Relaxed structures: P-3m1 La2O2S(0001) on P-3m1 La2O3(0001)

1 cell of La2O2S(0001) on 1 of La2O3(0001), with [1-210] along [11-20]; the film is strained by −2.9% and −2.9% in the plane and +2.7% along its normal. The learned potential PET-MAD placed the film on the substrate, for up to three pairs of terminations. DFT then relaxed up to 6 Å on each side of the interface, with the rest of the substrate held and the rest of the film rigid, and the same atoms of each slab alone.

The interface (12 La, 15 O and 3 S atoms), relaxed in r2SCAN+rVV10:
30
Lattice="3.9241 0 0 -1.9621 3.3984 0 0 0 51.2" pbc="T T F"
O -0.001 2.262 6.722
La 1.959 1.127 7.35
O 0.003 0.007 8.885
La -0.003 2.263 10.379
O 1.964 1.134 11.052
O 0 2.266 12.818
La 1.962 1.133 13.476
O 0 0 14.967
La 0 2.266 16.458
O 1.962 1.133 17.116
O -0.001 2.266 18.895
La 1.96 1.133 19.555
O -0.002 0.004 21.043
La -0.005 2.268 22.533
O 1.958 1.136 23.191
O -0.005 2.269 24.979
La 1.956 1.136 25.65
S 3.917 0.004 27.636
La -0.008 2.269 29.624
O 1.955 1.136 30.291
O -0.008 2.269 32.1
La 1.954 1.136 32.767
S 3.916 0.004 34.753
La -0.008 2.269 36.74
O 1.955 1.136 37.406
O -0.008 2.269 39.216
La 1.953 1.131 39.879
S 3.913 0.001 41.872
La -0.009 2.264 43.873
O 1.954 1.131 44.493

The strained slab of P-3m1 La2O2S(0001) alone (6 La, 6 O and 3 S atoms), relaxed in r2SCAN+rVV10:
15
Lattice="3.9241 0 0 -1.9621 3.3984 0 0 0 33.6" pbc="T T F"
O -0.013 2.269 7.071
La 1.949 1.137 7.696
S 3.912 0.004 9.68
La -0.012 2.269 11.666
O 1.95 1.136 12.336
O -0.012 2.269 14.146
La 1.95 1.136 14.813
S 3.912 0.004 16.799
La -0.012 2.269 18.786
O 1.95 1.136 19.452
O -0.012 2.269 21.262
La 1.949 1.131 21.925
S 3.909 0.001 23.918
La -0.013 2.264 25.919
O 1.95 1.132 26.539
